Relaxed structures: amorphous Ge20Sb14Se66

A learned potential made each cell by melting and quenching, and DFT then relaxed it at 0 K.

A cell of the glass, with its volume free (Ge20Sb14Se66), relaxed in r2SCAN+rVV10:
100
Lattice="14.7489 0 0 0 14.7489 0 0 0 14.7489" pbc="T T T"
Se 9.577 0.629 0.017
Se 8.112 8.435 0.128
Se 4.211 10.003 0.241
Sb 4.466 12.566 0.317
Se 1.045 14.336 0.378
Ge 7.397 14.535 0.414
Se 12.534 11.922 0.455
Se 11.928 3.899 0.645
Se 14.667 6.127 1.412
Sb 10.03 7.198 1.418
Se 6.985 9.212 2.047
Se 6.748 3.816 2.349
Ge 9.661 0.562 2.418
Se 4.058 6.703 2.449
Ge 13.198 4.629 2.526
Se 3.932 1.679 2.555
Sb 8.858 10.918 2.608
Se 7.479 14.453 2.79
Se 4.671 12.687 2.93
Se 10.747 9.126 2.954
Se 11.61 14.067 3.028
Se 10.22 2.575 3.555
Sb 2.74 14.352 3.609
Se 14.355 2.926 3.666
Ge 5.603 5.421 3.682
Se 11.647 5.714 3.917
Se 2.572 9.709 3.966
Ge 8.071 3.293 4.263
Se 7.466 6.815 4.287
Ge 2.932 7.413 4.437
Se 0.68 6.668 4.565
Ge 4.834 2.05 4.717
Se 13.838 10.69 4.676
Se 5.799 10.345 4.935
Se 8.031 11.125 5.112
Ge 11.732 14.284 5.407
Se 7.036 1.55 5.504
Se 4.456 4.28 5.455
Se 14.066 14.645 5.639
Sb 0.172 4.386 5.737
Se 8.297 5.162 5.748
Ge 1.121 10.261 5.774
Se 3.595 0.44 5.934
Se 12.526 5.336 6.13
Se 10.673 12.282 6.19
Se 10.366 1.172 6.517
Se 4.09 7.135 6.503
Se 2.198 12.259 6.486
Ge 12.56 10.962 6.64
Ge 5.812 8.829 6.775
Se 11.718 8.861 7.285
Ge 0.309 13.386 7.405
Se 1.138 8.794 7.65
Se 7.852 8.066 7.685
Ge 13.716 8.22 8.406
Se 13.621 11.901 8.545
Se 4.585 9.805 8.605
Se 7.986 12.052 8.639
Se 10.486 0.218 8.724
Se 9.059 3.692 8.715
Se 13.662 5.868 8.729
Se 13.255 2.723 8.912
Se 1.332 0.023 8.994
Se 5.853 5.043 9.163
Sb 6.439 0.002 9.445
Ge 10.968 2.466 9.515
Ge 6.081 11.2 9.814
Sb 6.606 7.428 9.967
Se 2.346 6.371 10.211
Sb 9.414 10.57 10.279
Sb 14.014 0.688 10.435
Se 4.828 13.041 10.54
Se 4.769 1.699 10.635
Se 13.703 8.809 10.714
Ge 8.857 4.432 10.971
Sb 12.494 6.461 11.032
Se 8.931 6.79 11.141
Sb 4.306 4.879 11.247
Se 8.15 0.378 11.389
Se 2.783 10.163 11.376
Se 7.202 10.063 11.6
Se 1.17 1.832 11.788
Se 10.776 3.255 11.785
Ge 2.834 7.856 11.945
Se 10.34 12.396 11.88
Se 14.309 12.345 12.046
Ge 6.474 1.762 12.274
Se 14.238 5.155 12.424
Se 7.18 4.016 12.634
Se 4.925 6.984 12.735
Sb 12.263 10.862 12.794
Se 12.692 0.818 13.721
Se 1.284 7.935 13.764
Sb 1.92 10.43 13.838
Se 11.604 7.525 14.011
Ge 13.844 13.507 14.077
Sb 0.222 1.939 14.198
Se 5.619 1.235 14.437
Ge 13.121 5.727 14.414
Se 6.963 12.366 14.365

A cell of the glass, with its volume free (Ge20Sb14Se66), relaxed in r2SCAN+rVV10:
100
Lattice="14.4841 0 0 0 14.4841 0 0 0 14.4841" pbc="T T T"
Se 2.936 4.199 0.134
Se 0.415 10.187 0.063
Se 10.364 14.235 0.24
Se 4.7 0.706 0.36
Se 7.118 12.46 0.389
Ge 0.998 2.878 0.535
Se 12.054 7.42 0.549
Sb 0.16 7.626 0.679
Se 9.462 4.915 0.923
Ge 7.252 4.211 0.966
Sb 9.571 11.94 1.157
Se 3.627 12.208 1.273
Sb 8.499 7.519 1.621
Se 14.007 4.308 1.67
Ge 2.065 10.492 1.706
Se 1.204 0.918 1.85
Se 6.195 6.227 1.818
Se 3.466 8.589 2.19
Se 6.906 2.393 2.429
Se 7.117 9.833 2.551
Se 12.417 12.731 2.926
Se 11.113 1.977 3.079
Se 12.383 9.157 3.548
Se 11.648 5.609 3.673
Se 1.971 7.457 3.726
Se 1.276 11.235 3.86
Ge 11.24 14.345 4.159
Sb 9.087 10.088 4.348
Se 4.274 4.336 4.416
Se 9.001 7.357 4.371
Se 3.609 0.505 4.513
Sb 6.871 4.069 4.482
Sb 13.618 7.123 4.634
Ge 11.834 3.52 4.745
Se 9.032 13.49 4.726
Se 4.687 11.489 4.832
Sb 6.517 7.988 5.11
Sb 13.096 11.148 5.114
Ge 1.805 9.333 5.217
Se 14.064 3.176 5.571
Ge 4.311 2.421 5.776
Se 3.943 9.779 6.231
Ge 3.968 13.344 6.157
Se 6.591 2.232 6.347
Se 7.584 9.956 6.442
Se 12.159 14.416 6.361
Se 10.415 3.497 6.669
Se 0.01 8.901 6.702
Ge 10.288 12.988 6.716
Se 10.989 10.742 6.805
Se 13.967 5.109 6.894
Se 7.083 6.196 7.01
Se 1.924 12.714 7.24
Se 2.678 2.376 7.499
Se 3.057 6.42 7.546
Se 5.502 13.942 7.89
Ge 11.786 4.926 7.98
Se 10.891 7.112 8.065
Ge 5.264 6.468 8.459
Ge 3.073 4.36 8.732
Se 9.052 13.43 8.69
Se 5.342 11.802 8.863
Se 13.619 12.138 8.92
Ge 2.95 11.742 9.154
Se 2.133 9.536 9.545
Se 0.149 1.134 9.638
Se 5.861 8.454 9.586
Se 8.506 3.298 9.685
Se 10.821 0.06 9.813
Se 5.145 4.545 9.835
Se 9.202 9.533 10
Se 12.356 4.025 10.063
Se 1.305 4.635 10.275
Ge 10.903 7.921 10.35
Ge 0.178 13.428 10.588
Sb 11.89 11.453 10.845
Ge 3.98 8.984 10.932
Ge 9.193 1.383 10.961
Ge 10.217 4.22 11.048
Se 12.872 8.982 11.079
Se 2.45 12.974 11.097
Ge 1.389 2.451 11.179
Se 3.671 1.785 11.436
Se 7.478 14.409 11.615
Se 10.039 6.376 11.995
Se 4.828 10.809 12.225
Sb 8.254 10.4 12.311
Se 13.37 12.898 12.491
Se 3.553 7.378 12.621
Se 10.308 2.528 12.734
Se 0.237 6.373 12.889
Se 14.419 2.13 13.009
Se 6.465 3.756 13.223
Se 7.405 8.077 13.248
Ge 4.374 2.675 13.551
Se 10.481 10.408 13.659
Sb 12.693 5.151 13.939
Sb 5.071 8.957 14.045
Sb 7.859 0.38 14.198
Sb 2.38 14.056 14.411

A cell of the glass, with its volume free (Ge20Sb14Se66), relaxed in r2SCAN+rVV10:
100
Lattice="14.5424 0 0 0 14.5424 0 0 0 14.5424" pbc="T T T"
Se 7.553 9.662 0.136
Se 12.122 11.574 0.295
Ge 1.359 5.293 0.417
Se 10.034 4.247 0.682
Sb 4.842 0.899 0.936
Se 12.497 7.749 1.128
Se 13.105 0.853 1.239
Se 6.292 13.274 1.164
Se 6.897 6.069 1.475
Se 14.278 4.15 1.67
Se 2.155 6.846 2.001
Ge 12.293 9.978 2.009
Se 1.038 12.384 1.975
Ge 8.827 5.128 2.494
Sb 7.216 8.545 2.463
Se 4.755 9.333 2.538
Ge 0.196 14.489 2.711
Se 10.105 10.397 2.84
Se 9.807 14.465 2.817
Se 2.045 1.388 2.995
Ge 11.868 0.988 3.302
Sb 0.07 6.069 3.422
Se 10.226 6.784 3.421
Ge 5.854 13.219 3.488
Se 11.88 3.351 3.649
Se 13.86 10.428 3.747
Se 3.771 12.263 4.088
Se 8.117 3.561 4.173
Se 5.598 0.871 4.383
Se 7.445 11.891 4.617
Se 13.417 14.357 4.679
Ge 9.192 13.486 4.902
Sb 3.188 0.074 5.013
Se 5.116 6.015 5.071
Ge 10.684 10.15 5.144
Se 1.357 4.634 5.235
Se 1.994 8.416 5.217
Ge 10.211 3.507 5.336
Se 12.731 8.976 5.256
Sb 8.662 6.763 5.543
Ge 2.882 6.288 5.916
Se 10.91 12.334 6.067
Se 1.198 11.914 6.195
Se 8.35 0.641 6.327
Se 9.09 9.121 6.534
Se 10.487 1.601 6.734
Se 10.526 5.382 6.75
Ge 2.128 9.863 7.112
Se 13.388 2.965 7.255
Ge 5.509 5.365 7.338
Se 6.281 3.105 7.414
Se 2.465 1.897 7.929
Se 4.347 9.875 7.864
Se 0.205 13.022 8.018
Se 3.379 5.887 8.213
Se 7.016 6.861 8.418
Se 0.469 9.141 8.625
Se 5.302 14.167 8.721
Ge 4.695 1.925 8.76
Se 11.895 10.479 8.812
Se 8.515 12.507 8.789
Se 12.14 14.161 8.934
Se 12.762 6.591 8.973
Sb 13.12 4.003 9.467
Ge 10.728 12.281 9.657
Sb 8.764 5.523 9.913
Sb 14.484 11.264 9.984
Ge 2.057 2.719 10.13
Se 0.974 4.796 10.082
Ge 7.267 14.091 10.069
Ge 3.714 9.999 10.198
Se 11.018 1.201 10.264
Se 9.464 7.971 10.492
Se 7.86 1.821 10.603
Se 2.595 12.001 10.561
Se 4.312 2.949 10.872
Ge 11.654 7.185 10.97
Se 2.51 8.141 10.981
Se 5.833 9.622 11.28
Se 0.666 1.239 11.365
Sb 4.868 7.17 11.569
Se 12.641 9.103 11.997
Se 10.697 12.234 11.999
Se 7.46 5.042 12.15
Se 11.348 5.24 12.263
Se 6.918 13.356 12.318
Sb 11.716 0.024 12.475
Ge 7.788 0.961 12.846
Se 0.413 6.304 13.025
Se 3.45 0.016 13.46
Sb 9.274 6.188 13.682
Sb 1.507 1.652 13.841
Ge 13.917 8.253 13.821
Se 2.961 3.841 13.9
Se 9.884 1.027 13.963
Se 4.506 7.261 14.132
Se 1.137 9.825 14.12
Se 6.565 2.399 14.243
Sb 14.529 12.146 14.16
Sb 4.947 9.811 14.496

A cell of the glass, with its volume free (Ge20Sb14Se66), relaxed in r2SCAN+rVV10:
100
Lattice="14.6227 0 0 0 14.6227 0 0 0 14.6227" pbc="T T T"
Sb 11.817 3.407 0.098
Se 3.624 0.863 0.251
Se 9.531 4.616 0.591
Ge 5.365 2.403 0.836
Se 8.777 8.154 1.011
Se 11.351 1.094 1.305
Sb 6.585 6.682 1.46
Se 5.951 12.231 1.47
Se 7.419 1.514 1.603
Ge 0.307 4.274 1.939
Se 4.599 8.347 1.937
Se 4.545 4.247 2.07
Se 3.709 11.969 2.101
Sb 14.453 12.529 2.111
Se 12.601 4.466 2.318
Se 1.344 6.395 2.252
Ge 3.261 14.315 2.283
Ge 8.837 8.245 3.346
Se 1.111 14.537 3.265
Se 12.211 12.718 3.389
Ge 6.472 13.312 3.525
Se 0.468 10.495 3.592
Se 9.085 10.599 3.608
Sb 12.451 10.134 3.813
Se 8.68 14.067 3.796
Se 4.843 0.441 3.904
Se 1.215 3.209 3.922
Se 6.828 7.262 4.058
Ge 1.643 5.499 4.458
Sb 4.603 3.411 4.604
Se 10.592 7.146 4.555
Se 7.243 3.598 5.084
Se 3.79 5.833 5.388
Se 5.872 11.986 5.367
Ge 7.991 10.915 5.681
Se 10.488 1.305 6.034
Se 14.612 6.325 5.96
Sb 8.302 14.471 6.343
Se 13.868 0.969 6.397
Se 12.273 9.89 6.377
Se 2.429 13.131 6.428
Sb 8.98 6.544 6.527
Se 7.243 8.952 6.758
Sb 13.739 11.95 6.942
Se 9.396 12.211 7.066
Se 11.197 4.821 7.221
Se 3.806 9.82 7.166
Sb 1.691 0.857 7.36
Se 4.871 2.069 7.437
Ge 6.674 3.523 7.379
Se 0.134 4.481 7.425
Ge 10.389 2.636 7.959
Ge 2.508 11.526 8.154
Se 5.992 5.633 8.293
Sb 3.55 4.651 8.502
Ge 13.211 0.423 8.599
Se 9.756 7.896 8.617
Sb 5.843 10.595 8.59
Se 12.079 13 8.715
Se 0.425 10.737 8.858
Se 8.288 2.75 9.003
Se 4.672 14.209 9.025
Ge 11.347 6.277 9.219
Se 13.377 7.472 9.198
Ge 0.386 5.765 9.458
Se 0.692 0.355 9.695
Se 11.84 2.046 9.726
Se 2.448 6.837 9.656
Se 5.496 8.5 10.024
Se 3.839 12.191 10.096
Se 8.518 13.563 10.443
Se 4.685 3.86 10.735
Sb 6.415 0.513 10.827
Se 11.735 10.342 10.994
Se 14.477 4.174 11.152
Se 10.826 5.345 11.401
Se 3.189 2.264 11.645
Se 9.657 7.243 12.097
Ge 5.98 9.325 12.154
Se 8.153 10.223 12.196
Ge 7.88 12.591 12.486
Se 9.505 1.711 12.664
Sb 1.959 4.307 12.714
Ge 11.524 8.655 12.682
Se 12.444 13.9 12.667
Ge 12.648 11.532 12.847
Se 5.769 13.58 12.823
Se 0.335 11.05 12.991
Se 13.329 7.198 13.083
Se 5.704 7.179 13.183
Se 4.367 10.591 13.331
Se 1.937 7.647 13.435
Se 6.205 3.46 13.483
Ge 10.572 0.02 13.976
Ge 3.968 8.439 14.312
Ge 8.285 2.799 14.425
Se 9.131 12.87 14.527
Se 0.569 2.998 14.579
Sb 14.578 8.967 14.562
Se 11.553 10.21 14.558

A cell of the glass, with its volume free (Ge20Sb14Se66), relaxed in r2SCAN+rVV10:
100
Lattice="14.388 0 0 0 14.388 0 0 0 14.388" pbc="T T T"
Se 4.826 10.601 0.1
Se 7.557 7.309 0.346
Se 11.433 2.422 0.789
Se 14.192 13.914 0.855
Se 0.378 7.82 1.006
Se 10.323 13.178 1.138
Sb 8.285 11.496 1.15
Sb 2.302 6.054 1.306
Se 11.014 6.192 1.261
Ge 3.763 11.814 1.829
Se 3.636 14.186 1.839
Se 1.579 10.799 1.919
Se 14.072 4.278 2.051
Se 4.144 7.752 2.132
Se 9.598 9.445 2.088
Ge 13.214 6.483 2.192
Se 8.319 4.222 2.485
Se 7.335 0.391 2.733
Se 4.72 3.317 3.134
Sb 0.235 12.894 3.19
Ge 11.077 12.635 3.314
Se 12.776 11.02 3.364
Ge 6.981 2.597 3.556
Ge 5.269 13.898 3.567
Se 12.262 0.34 3.839
Se 5.074 11.525 3.795
Se 1.573 1.831 4.222
Se 12.679 7.554 4.21
Ge 3.415 7.37 4.343
Se 11.492 3.955 4.528
Se 1.713 5.703 4.566
Se 9.038 12.326 4.551
Ge 9.185 4.451 4.692
Ge 3.754 2.362 5.051
Se 2.101 9.211 5.118
Se 5.475 6.651 5.285
Se 8.966 6.748 5.282
Ge 0.384 7.558 5.338
Se 4.908 0.406 5.733
Se 7.786 2.82 5.765
Se 9.107 10.363 5.868
Ge 12.8 0.384 6.181
Ge 0.488 1.693 6.325
Ge 11.972 3.686 6.82
Se 13.305 12.602 6.976
Se 3.59 3.514 7.133
Se 14.334 3.885 7.061
Se 11.961 8.77 7.118
Se 5.703 11.714 7.243
Ge 4.814 5.584 7.296
Ge 10.26 7.025 7.265
Se 11.2 1.542 7.492
Se 13.957 7.657 7.607
Se 4.746 8.883 7.83
Se 8.834 13.706 7.808
Se 1.94 0.681 7.921
Se 1.958 11.144 8.038
Sb 8.178 11.251 8.174
Se 6.797 4.73 8.343
Se 10.96 5.101 8.428
Se 3.352 6.979 8.503
Ge 0.728 13.097 8.515
Se 8.868 8.132 8.877
Sb 4.257 10.963 9.268
Se 5.678 0.398 9.57
Ge 7.517 6.406 9.829
Sb 11.676 13.422 9.885
Se 0.524 5.506 10.006
Se 10.839 11.04 10.051
Se 8.743 2.123 10.312
Sb 8.048 14.024 10.324
Sb 0.807 3.021 10.476
Se 3.504 3.361 10.694
Se 14.257 13.377 10.702
Sb 13.371 10.048 10.996
Se 5.714 7.11 11.204
Se 12.181 7.767 11.205
Se 12.247 3.315 11.286
Se 8.909 5.46 11.539
Se 1.408 8.956 11.784
Se 6.82 10.627 11.775
Ge 10.487 1.877 11.894
Sb 4.991 1.043 11.989
Se 3.453 13.267 12.136
Sb 0.041 6.812 12.219
Se 11.044 14.032 12.353
Ge 3.741 4.207 12.902
Ge 7.008 5.989 12.864
Se 8.849 11.067 12.946
Ge 5.458 12.281 12.943
Se 0.463 2.591 13.103
Se 3.083 6.444 13.164
Se 12.776 10.811 13.489
Se 6.857 14.068 13.496
Se 5.996 3.938 13.669
Se 9.479 2.659 13.904
Sb 0.694 11.841 13.884
Sb 12.762 4.34 14.043
Sb 9.928 8.263 14.19
Se 2.544 2.66 14.294

A cell of the glass, with its volume free (Ge20Sb14Se66), relaxed in r2SCAN+rVV10:
100
Lattice="14.6665 0 0 0 14.6665 0 0 0 14.6665" pbc="T T T"
Ge 4.573 6.442 0.194
Se 0.876 10.357 0.201
Se 7.917 10.311 0.272
Ge 4.242 12.794 0.748
Ge 5.744 9.409 0.768
Se 6.31 13.882 0.835
Se 9.88 5.118 0.909
Sb 12.304 4.192 0.969
Se 9.482 1.419 1.33
Se 2.315 14.004 1.436
Se 1.925 7.53 1.83
Se 9.894 12.696 1.88
Se 6.016 7.454 1.991
Se 4.262 10.781 2.011
Ge 14.477 10.696 2.249
Ge 8.897 3.493 2.321
Se 12.389 9.514 2.314
Se 6.561 3.813 2.628
Se 13.615 12.879 2.629
Se 12.997 5.941 2.705
Sb 0.856 5.344 3.042
Se 9.13 8.962 3.081
Ge 11.621 11.625 3.062
Sb 9.63 0.076 3.529
Se 12.096 0.936 3.86
Sb 0.763 0.907 3.998
Ge 2.02 8.361 4.015
Se 7.204 12.284 4.093
Se 1.173 10.559 4.206
Se 3.336 1.148 4.313
Se 3.786 4.758 4.274
Se 9.976 7.242 4.453
Se 9.519 3.497 4.628
Ge 8.698 10.57 4.778
Ge 7.232 4.144 4.906
Se 4.137 8.664 5.087
Se 0.736 6.787 5.22
Se 0.381 3.197 5.285
Se 10.866 11.466 5.371
Ge 2.748 3.025 5.63
Se 7.053 6.395 5.604
Ge 4.679 6.43 5.735
Sb 12.061 8.092 5.797
Se 0.391 14.239 6.18
Sb 12.465 14.458 6.167
Se 6.13 2.623 6.317
Sb 5.906 11.643 6.256
Se 12.369 5.571 6.397
Se 7.6 9.729 6.713
Se 11.887 2.068 7.316
Sb 2.878 11.114 7.422
Se 3.904 6.16 7.91
Se 14.647 10.071 7.86
Se 2.867 2.605 7.959
Se 10.735 8.419 8.04
Se 6.794 13.287 8.027
Sb 5.088 3.855 8.44
Se 9.387 4.615 8.364
Se 2.939 13.313 8.628
Se 12.834 11.425 8.706
Sb 11.529 6.108 8.809
Se 0.263 7.928 8.797
Se 4.58 10.029 9.041
Se 10.47 13.81 9.207
Ge 11.861 1.081 9.442
Se 14.041 0.225 9.92
Sb 5.194 12.444 9.889
Se 6.491 6.687 10.31
Ge 8.37 5.199 10.395
Se 9.54 10.571 10.403
Se 0.32 4.05 10.664
Se 11.152 2.743 10.97
Ge 13.275 11.013 11.041
Se 7.305 10.46 11.076
Se 7.658 3.029 11.202
Ge 0.263 8.514 11.159
Se 0.978 10.806 11.255
Ge 10.206 12.677 11.306
Ge 0.122 1.808 11.466
Se 4.006 4.675 11.502
Se 9.821 6.444 11.732
Se 12.64 8.803 11.675
Se 2.308 0.998 11.855
Se 1.544 7.116 12.545
Sb 7.496 7.728 12.501
Se 12.248 12.518 12.519
Ge 6 3.895 12.593
Se 11.406 1.386 12.846
Ge 0.217 5.119 12.794
Se 8.739 13.808 12.772
Ge 3.093 2.966 12.9
Se 3.556 12.332 13.154
Se 12.676 5.578 13.42
Se 4.731 8.608 13.415
Sb 6.84 12.163 13.444
Se 13.654 1.73 13.571
Se 5.039 2.212 13.988
Se 6.874 5.509 14.062
Sb 1.149 12.823 14.058
Se 1.492 3.904 14.423
